Relaxed structures: amorphous Ge20Sb19Se33Te28

A learned potential made each cell by melting and quenching, and DFT then relaxed it at 0 K.

A cell of the glass, with its volume free (Ge19Sb18Se32Te27), relaxed in r2SCAN+rVV10:
96
Lattice="14.571 0 0 0 14.571 0 0 0 14.571" pbc="T T T"
Se 9.229 2.688 0.132
Se 7.538 8.073 0.299
Ge 8.77 10.114 0.268
Se 4.324 11.249 0.34
Ge 6.923 2.15 0.489
Te 2.684 1.354 0.622
Sb 2.041 10.004 0.561
Se 10.313 13.756 0.727
Te 11.273 9.639 0.824
Se 0.533 12.349 1.229
Sb 1.186 5.452 1.63
Se 10.726 6.031 1.603
Sb 4.806 14.278 1.722
Te 13.512 3.482 2.073
Te 7.648 11.717 2.056
Ge 8.688 7.137 2.194
Sb 11.74 12.107 2.171
Sb 9.638 3.839 2.484
Te 4.863 8.003 2.791
Se 7.414 5.234 2.883
Te 6.272 1.806 2.986
Te 0.499 7.987 3.038
Sb 4.905 10.839 3.018
Ge 1.459 1.867 3.147
Te 3.158 4.141 3.104
Se 13.416 0.071 3.49
Ge 9.679 11.036 3.662
Se 9.671 0.087 4.337
Ge 2.765 8.266 4.317
Te 8.916 8.592 4.338
Sb 0.667 12.827 4.302
Te 2.984 14.476 4.519
Se 12.69 10.536 4.742
Se 2.841 10.484 5.078
Te 11.869 3.283 5.396
Te 12.344 6.79 5.372
Ge 9.134 12.61 5.48
Sb 0.039 4.949 5.558
Sb 11.933 0.447 5.662
Ge 14.175 8.703 5.778
Te 6.569 12.511 5.871
Ge 3.975 4.306 6.206
Te 2.279 6.701 6.385
Sb 8.161 3.154 6.501
Te 5.683 1.87 6.88
Ge 12.675 11.574 6.87
Se 2.066 2.847 6.967
Te 0.018 13.27 7.125
Sb 10.611 8.874 7.369
Se 10.503 12.457 7.456
Se 5.359 7.91 7.819
Se 7.67 5.286 7.902
Se 14.142 5.423 8.082
Ge 5.28 5.455 8.115
Te 9.648 1.557 8.303
Sb 11.677 3.593 8.253
Se 12.926 9.72 8.342
Sb 5.968 11.532 8.583
Te 3.696 13.282 8.593
Te 1.956 10.485 8.738
Se 10.723 6.755 8.83
Se 13.485 1.865 9.011
Ge 5.49 0.538 9.179
Sb 0.981 3.549 9.231
Se 8.935 9.914 9.172
Sb 3.483 8.194 9.549
Te 7.488 13.572 9.845
Ge 9.407 7.969 10.407
Te 4.175 5.4 10.633
Se 14.499 6.967 10.843
Se 4.357 1.607 10.97
Se 7.908 3.185 11.22
Se 7.425 7.037 11.207
Ge 2.427 10.987 11.298
Te 11.05 4.634 11.52
Te 4.794 9.879 11.467
Sb 13.131 14.102 11.495
Se 10.606 0.18 11.611
Ge 5.622 3.484 11.648
Te 2.389 13.547 11.769
Ge 12.395 6.781 12.036
Se 10.963 8.643 12.119
Te 8.407 11.327 12.585
Se 12.561 11.851 12.666
Se 0.855 10.04 12.783
Sb 8.471 5.177 12.856
Ge 0.941 6.359 12.926
Ge 10.467 12.88 13.104
Se 1.35 3.962 13.193
Sb 13.434 3.427 13.833
Se 13.737 0.643 13.877
Se 6.344 0.108 14.086
Te 5.505 4.207 14.159
Se 13.465 6.559 14.213
Te 3.044 7.241 14.156
Ge 1.267 13.915 14.194

A cell of the glass, with its volume free (Ge21Sb20Se34Te29), relaxed in r2SCAN+rVV10:
104
Lattice="14.9751 0 0 0 14.9751 0 0 0 14.9751" pbc="T T T"
Se 10.033 2.832 0.383
Se 3.494 8.381 0.539
Se 7.328 0.536 0.574
Te 10.039 13.228 0.604
Ge 1.204 0.658 1.029
Te 14.593 3.71 1.001
Sb 5.696 2.583 1.171
Sb 5.457 6.706 1.263
Sb 0.55 6.285 1.731
Se 13.25 11.399 1.705
Te 5.698 11.825 1.824
Ge 7.495 9.674 1.926
Te 3.355 4.964 2.004
Te 12.543 7.096 2.048
Se 9.864 9.896 2.002
Te 13.186 0.411 2.055
Ge 9.526 3.525 2.599
Sb 11.65 13.129 2.88
Te 1.602 10.034 3.2
Te 7.197 4.319 3.289
Se 6.192 8.293 3.329
Te 2.612 14.712 3.297
Ge 4.736 1.226 3.368
Ge 11.119 5.283 3.395
Se 10.009 1.523 3.82
Ge 14.183 10.889 3.785
Ge 10.321 9.325 4.317
Te 6.446 14.404 4.271
Te 0.337 6.703 4.611
Se 12.363 4.037 4.94
Te 9.621 6.872 4.865
Se 14.518 12.998 4.883
Se 12.655 9.481 5.043
Se 4.512 2.667 5.325
Sb 2.803 5.516 5.262
Sb 8.008 1.471 5.498
Te 0.398 2.365 5.508
Te 8.579 10.816 5.465
Ge 2.461 9.951 5.684
Te 4.148 11.956 5.805
Ge 12.932 6.138 6.044
Te 3.91 7.882 6.329
Sb 2.817 0.991 6.422
Se 12.425 0.657 6.506
Te 9.084 14.175 6.814
Ge 14.349 12.215 7.114
Ge 1.315 4.248 7.197
Te 0.531 9.871 7.42
Se 7.474 7.843 7.458
Se 12.109 11.946 7.798
Te 5.23 0.069 8.103
Ge 10.683 0.754 8.1
Sb 14.248 1.512 8.096
Te 9.889 3.231 8.146
Se 11.166 8.518 8.088
Ge 8.783 10.001 8.082
Te 13.935 4.877 8.247
Se 2.482 2.643 8.604
Sb 4.191 12.414 8.58
Te 0.675 13.919 8.567
Se 5.44 5.247 8.891
Sb 9.655 6.581 9.121
Te 6.901 12.03 9.334
Ge 6.285 7.391 9.465
Se 4.627 9.053 9.878
Se 1.988 6.19 10.037
Sb 12.675 12.693 10.316
Ge 11.762 9.109 10.377
Te 11.693 0.413 10.467
Sb 8.213 3.33 10.53
Se 14.08 9.718 10.642
Sb 5.32 1.167 10.749
Sb 3.93 4.633 10.94
Ge 14.378 6.343 10.921
Se 8.074 7.46 11.032
Te 8.045 0.573 11.113
Se 11.458 6.893 11.194
Te 10.363 11.161 11.167
Se 3.853 14.145 11.503
Se 13.882 4.031 11.626
Sb 2.828 8.087 11.685
Sb 6.573 10.599 11.78
Se 10.323 3.826 11.963
Ge 0.548 13.987 12.48
Se 4.574 6.471 12.696
Se 4.207 11.057 12.905
Se 7.608 12.722 13.117
Sb 0.746 3.543 13.305
Sb 14.372 9.506 13.295
Se 14.612 1.168 13.369
Se 6.731 3.975 13.423
Se 0.217 7.045 13.411
Te 13.199 12.895 13.453
Ge 8.963 4.378 13.857
Ge 3.924 14.255 13.902
Se 11.945 9.068 13.999
Sb 11.989 6.457 14.27
Te 3.458 1.767 14.412
Sb 11.845 0.18 14.518
Se 7.159 9.035 14.593
Se 9.413 6.537 14.763
Te 1.785 13.072 14.819
Ge 6.174 13.627 14.764
Ge 4.997 10.056 14.901

A cell of the glass, with its volume free (Ge19Sb18Se32Te27), relaxed in r2SCAN+rVV10:
96
Lattice="14.5652 0 0 0 14.5652 0 0 0 14.5652" pbc="T T T"
Te 0.911 8.5 0.124
Se 1.212 3.741 0.155
Te 8.581 9.654 0.285
Sb 11.47 11.278 0.352
Sb 14.48 14.274 0.402
Ge 6.625 13.867 0.489
Se 12.919 5.564 0.694
Se 2.513 11.946 0.803
Ge 6.197 2.831 1.041
Sb 11.519 2.072 1.227
Ge 0.346 10.812 1.375
Te 5.044 8.698 1.475
Ge 9.129 0.874 1.657
Te 4.693 0.535 1.779
Sb 10.747 6.462 1.802
Ge 14.164 7.199 1.914
Se 8.348 13.163 1.981
Ge 3.541 10.58 2.375
Se 12.362 13.908 2.357
Sb 0.82 3.744 2.741
Se 3.358 3.261 3.143
Te 12.287 8.519 3.185
Se 1.278 6.216 3.321
Te 6.968 5.801 3.465
Se 10.834 4.536 3.581
Te 8.045 2.181 3.65
Ge 6.331 8.3 3.749
Se 1.753 9.647 3.694
Se 4.882 12.023 3.68
Ge 6.389 0.081 4.044
Se 8.289 9.603 4.023
Se 1.423 13.804 4.045
Ge 13.615 13.749 4.388
Ge 1.252 11.601 4.974
Te 10.091 12.35 5.027
Se 13.477 11.553 5.358
Ge 3.385 3.126 5.54
Sb 10.561 6.158 5.59
Se 4.851 8.51 5.574
Ge 4.703 10.887 5.743
Sb 6.626 4.661 6.039
Te 12.713 0.944 6.079
Se 13.073 5.778 6.079
Te 4.929 1.154 6.197
Te 1.014 2.818 6.466
Se 4.141 5.179 6.508
Sb 13.92 8.173 6.595
Sb 8.612 10.499 6.585
Se 2.635 11.325 6.877
Ge 10.809 13.953 6.937
Se 10.152 4.067 7.116
Se 8.843 0.738 7.16
Te 6.407 12.096 7.226
Se 7.356 6.641 7.638
Sb 2.155 0.465 7.901
Se 11.763 8.691 8.022
Te 0.917 6.552 8.373
Ge 8.679 4.986 8.723
Te 0.177 10.871 9.005
Ge 8.953 12.253 9.03
Te 4.22 8.47 9.069
Se 11.323 12.992 9.053
Ge 8.755 1.244 9.482
Sb 12.724 6.201 9.538
Te 7.013 3.158 9.626
Se 0.086 0.089 9.744
Te 3.156 2.43 9.709
Te 3.91 13.007 9.699
Ge 12.31 10.164 10.065
Se 10.907 1.879 10.327
Sb 1.506 8.668 10.441
Se 7.869 13.887 10.538
Te 8.5 10.133 10.627
Sb 4.831 6.143 10.73
Te 9.775 6.122 10.82
Sb 4.805 0.707 11.199
Sb 1.474 12.576 11.215
Sb 5.064 9.983 11.373
Se 13.241 4.309 11.475
Te 13.368 8.019 11.625
Sb 0.707 1.777 11.664
Ge 10.926 3.869 11.663
Te 2.164 5.792 11.76
Se 2.692 10.298 12.44
Se 5.74 7.697 12.583
Ge 8.329 11.409 12.93
Te 10.319 13.076 13.038
Te 2.531 0.179 13.126
Te 5.065 3.651 13.166
Se 6.083 12.307 13.327
Se 12.827 1.19 13.639
Te 10.938 8.795 13.607
Se 13.864 12.021 13.739
Te 9.949 3.87 14.106
Se 7.724 1.296 14.176
Sb 3.192 5.401 14.379

A cell of the glass, with its volume free (Ge21Sb20Se34Te29), relaxed in r2SCAN+rVV10:
104
Lattice="14.9025 0 0 0 14.9025 0 0 0 14.9025" pbc="T T T"
Se 13.427 13.994 0.123
Se 9.595 14.329 0.343
Te 7.033 2.735 0.433
Te 5.433 13.528 0.508
Te 9.105 6.772 0.565
Ge 0.636 8.584 0.577
Sb 3.205 0.861 0.722
Te 14.127 6.397 0.706
Ge 4.869 6.819 0.95
Te 11.376 3.211 1.033
Ge 1.123 12.239 1.006
Ge 7.324 0.237 1.095
Sb 8.592 11.352 1.484
Sb 1.386 4.718 1.614
Te 6.374 9.567 1.589
Se 3.184 10.933 1.667
Sb 14.104 1.081 1.787
Se 4.024 2.841 2.255
Se 10.653 10.151 2.446
Ge 1.856 9.237 2.64
Te 1.61 14.418 2.726
Te 6.498 5.632 2.958
Te 3.084 6.978 3.069
Te 13.959 11.174 3.088
Te 11.524 6.565 3.422
Ge 7.259 0.061 3.542
Se 11.62 13.923 3.727
Te 0.055 3.602 3.808
Sb 6.053 8.149 4.091
Ge 11.655 11.565 4.132
Se 8.958 1.608 4.312
Se 8.054 12.901 4.504
Sb 2.901 2.049 4.565
Ge 0.772 10.082 4.719
Te 5.182 0.266 5.131
Ge 9.806 14.42 5.135
Ge 6.534 2.8 5.375
Ge 9.872 6.925 5.369
Te 8.428 9.063 5.432
Sb 13.128 5.47 5.591
Te 2.321 11.899 5.75
Te 11.644 3.028 5.895
Te 4.141 4.257 5.904
Se 14.532 8.437 5.915
Se 8.271 5.233 5.954
Se 11.107 10.908 6.343
Se 14.073 13.465 6.705
Sb 14.384 1.255 6.881
Se 3.261 8.382 7.23
Se 11.253 6.743 7.342
Te 2.319 0.691 7.434
Se 5.922 11.103 7.394
Se 10.125 14.61 7.45
Se 7.579 2.302 7.62
Se 0.242 4.178 7.682
Sb 9.872 4.289 7.753
Ge 0.927 7.814 8.029
Sb 11.972 12.781 7.956
Sb 6.609 8.773 8.314
Sb 2.845 10.686 8.288
Sb 3.131 3.242 8.418
Se 5.385 14.556 8.736
Se 6.02 5.526 8.786
Se 0.463 10.048 9.201
Sb 7.169 12.576 9.163
Se 13.313 1.233 9.265
Sb 5.916 2.995 9.518
Te 8.916 9.794 9.626
Ge 14.413 3.289 9.718
Se 1.953 13.542 10.35
Se 2.673 6.002 10.441
Ge 4.967 6.507 10.677
Se 5.225 8.844 10.691
Ge 4.301 13.997 10.745
Se 1.429 2.731 11.032
Te 12.756 4.848 11.009
Te 14.232 7.222 11.115
Te 8.903 7.442 11.145
Se 11.801 9.954 11.114
Te 13.616 12.806 11.233
Se 9.896 13.142 11.217
Se 5.72 12.114 11.377
Se 7.422 0.789 11.765
Te 9.303 4.265 11.888
Ge 1.497 0.47 12.066
Sb 0.975 11.272 12.188
Se 12.027 1.251 12.276
Te 4.169 1.097 12.391
Ge 11.379 11.791 12.721
Te 6.035 5.247 12.772
Sb 1.551 6.074 12.8
Ge 12.35 8.344 12.854
Sb 7.985 13.284 12.933
Ge 13.963 14.828 12.871
Ge 8.529 2.242 13.278
Sb 7.52 8.196 13.598
Te 2.645 8.504 13.749
Se 2.178 13.046 13.802
Sb 11.042 5.426 13.934
Se 9.036 10.507 13.906
Ge 10.626 1.425 14.216
Se 3.984 4.886 14.277
Te 13.91 10.247 14.272
Te 0.566 2.462 14.658

A cell of the glass, with its volume free (Ge19Sb18Se32Te27), relaxed in r2SCAN+rVV10:
96
Lattice="14.5147 0 0 0 14.5147 0 0 0 14.5147" pbc="T T T"
Te 0.397 4.135 0.43
Se 12.068 13.175 0.503
Se 1.688 14.345 0.494
Te 4.202 11.077 0.752
Te 8.66 1.67 0.977
Te 4.141 5.866 1.259
Sb 8.817 4.512 1.353
Sb 13.586 6.345 1.535
Ge 13.514 11.528 1.506
Te 1.09 8.561 1.587
Sb 13.051 0.774 1.826
Se 3.786 2.439 2.179
Te 8.746 8.034 2.254
Se 11.961 9.877 2.279
Te 8.476 12.021 2.278
Te 5.52 13.754 2.531
Ge 10.668 1.78 2.586
Ge 1.81 3.965 2.727
Se 10.982 4.172 2.801
Se 7.132 4.238 3.436
Ge 10.747 11.556 3.449
Se 0.219 12.228 3.366
Sb 2.946 14.502 3.375
Sb 6.13 7.096 3.527
Se 0.262 2.14 3.818
Te 0.097 6.315 4.127
Se 4.93 9.454 4.065
Te 12.432 13.626 4.292
Sb 6.621 0.801 4.711
Se 10.21 0.762 4.674
Ge 9.492 8.368 4.691
Te 3.955 5.558 5.046
Se 11.399 7.025 5.059
Sb 2.988 8.3 5.289
Se 4.061 1.625 5.426
Se 9.759 10.625 5.443
Sb 8.746 4.663 5.463
Sb 0.31 3.867 5.736
Te 3.17 12.308 5.659
Te 7.583 7.249 6.222
Te 6.972 13.022 6.209
Se 13.63 10.083 6.365
Se 12.489 3.311 6.658
Ge 12.412 8.15 6.911
Se 0.881 0.838 7.027
Ge 3.128 14.498 6.951
Te 7.041 3.14 7.118
Sb 5.153 5.416 7.655
Se 14.127 6.679 7.702
Te 4.199 8.606 7.873
Sb 11.832 11.293 7.879
Ge 12.706 4.901 8.432
Se 10.822 8.927 8.5
Te 2.533 4.602 8.66
Se 1.105 11.942 8.696
Se 10.493 5.527 8.804
Sb 7.316 14.105 8.837
Ge 0.476 14.225 9.077
Te 12.445 0.18 9.222
Se 9.049 12.144 9.21
Ge 3.892 0.237 9.362
Ge 2.886 7.038 9.527
Sb 9.766 2.942 9.78
Se 5.175 2.193 9.919
Ge 13.697 11.198 9.927
Se 5.193 12.842 9.853
Te 7.215 8.915 10.094
Se 13.71 4.113 10.433
Se 13.731 8.892 10.528
Se 1.957 0.621 10.719
Te 7.777 4.657 10.679
Ge 1.417 8.255 11.074
Ge 8.447 10.922 11.195
Te 4.628 6.093 11.275
Se 2.978 10.05 11.389
Te 8.624 0.736 11.642
Ge 11.692 3.505 11.646
Sb 9.466 6.709 11.69
Sb 11.856 13.876 11.928
Se 14.085 12.52 11.96
Ge 6.264 1.732 12.055
Ge 6.034 8.088 12.264
Te 10.509 10.356 12.683
Se 1.102 6.625 12.786
Te 6.78 11.789 12.956
Te 12.989 1.702 13.139
Se 11.027 5.187 13.231
Ge 4.112 9.266 13.359
Sb 2.898 12.815 13.388
Se 4.96 0.18 13.501
Te 5.805 3.683 13.711
Se 7.7 7.174 13.669
Te 0.19 10.353 14.052
Sb 3.307 2.146 14.167
Sb 9.245 12.569 14.158
Ge 2.744 7.457 14.324

A cell of the glass, with its volume free (Ge21Sb20Se34Te29), relaxed in r2SCAN+rVV10:
104
Lattice="14.8947 0 0 0 14.8947 0 0 0 14.8947" pbc="T T T"
Se 11.188 0.51 0.244
Sb 1.386 4.111 0.162
Se 10.687 7.387 0.358
Sb 0.521 9.354 0.44
Se 3.171 2.339 0.848
Te 1.187 13.743 0.845
Sb 4.57 7.26 0.893
Se 14.455 2.581 1.215
Te 12.151 11.231 1.19
Se 14.033 7.503 1.771
Ge 1.373 1.205 1.929
Ge 11.954 8.734 1.887
Se 6.579 8.579 2.004
Te 2.962 9.364 1.957
Ge 5.598 11.695 2.123
Se 7.49 1.904 2.546
Te 8.165 12.311 2.548
Se 4.63 14.138 2.486
Te 8.331 5.639 2.817
Te 4.372 5.192 2.853
Te 12.231 4.719 3.006
Te 13.011 14.81 3.044
Te 0.94 12.076 3.075
Ge 11.147 12.974 3.858
Sb 11.095 2.299 3.98
Se 11.06 8.659 4.089
Sb 5.904 0.767 4.228
Ge 8.462 3.387 4.224
Sb 1.77 7.414 4.186
Te 1.725 1.204 4.586
Sb 6.159 6.455 4.642
Sb 3.079 13.228 4.613
Sb 10.495 6.168 4.697
Te 4.886 10.651 4.71
Ge 7.594 13.644 4.68
Te 0.459 9.611 5.23
Ge 14.116 0.513 5.301
Te 0.213 5.16 5.509
Se 12.572 11.844 5.574
Se 9.663 14.346 5.689
Te 6.367 3.844 5.904
Ge 6.734 11.85 6.112
Te 12.57 2.237 6.423
Se 8.684 10.488 6.372
Te 3.576 7.297 6.504
Ge 13.988 13.381 6.727
Sb 13.602 7.542 6.763
Se 1.332 12.426 6.884
Ge 2.118 5.244 7.292
Se 8.499 6.922 7.251
Se 11.896 5.639 7.537
Te 3.455 3.089 7.588
Sb 10.14 12.283 7.557
Te 4.669 14.701 7.747
Te 9.529 2.613 7.955
Te 12.025 9.665 8.224
Sb 6.758 8.579 8.365
Ge 6.023 12.512 8.364
Ge 2.208 14.149 8.373
Se 0.852 1.228 8.643
Sb 7.617 4.639 8.635
Se 13.007 13.454 8.912
Ge 10.639 7.168 9.017
Ge 14.848 7.444 9.193
Se 1.269 5.475 9.502
Se 1.367 9.38 9.48
Te 8.193 13.286 9.529
Te 5.024 6.635 9.653
Se 4.817 10.985 9.714
Se 6.327 2.346 10.006
Se 13.046 3.475 9.977
Ge 10.649 3.267 10.197
Ge 14.738 14.545 10.182
Se 8.27 9.052 10.417
Se 1.773 13.13 10.451
Sb 4.06 3.409 10.668
Se 9.414 5.198 10.882
Te 13.011 7.035 11.059
Sb 12.025 9.653 11.124
Sb 5.394 14.707 11.541
Se 10.036 1.527 11.73
Sb 6.674 10.864 11.719
Ge 1.159 9.73 11.807
Se 3.344 1.275 12.038
Sb 6.571 6.946 12.005
Ge 13.794 2.786 12.159
Se 14.004 10.971 12.188
Se 1.042 3.798 12.445
Te 13.71 0.215 12.504
Se 10.625 12.702 12.523
Sb 7.615 3.129 12.57
Se 5.177 8.994 12.88
Te 1.347 7.585 13.302
Te 5.22 4.736 13.369
Te 2.151 11.661 13.406
Te 4.749 12.645 13.575
Se 12.449 3.975 13.703
Ge 10.837 10.575 13.707
Te 7.003 0.519 13.814
Ge 10.668 2.426 13.918
Se 8.402 10.508 14.306
Ge 9.407 13.699 14.439
Se 8.985 3.779 14.812
Sb 8.19 8.01 14.817
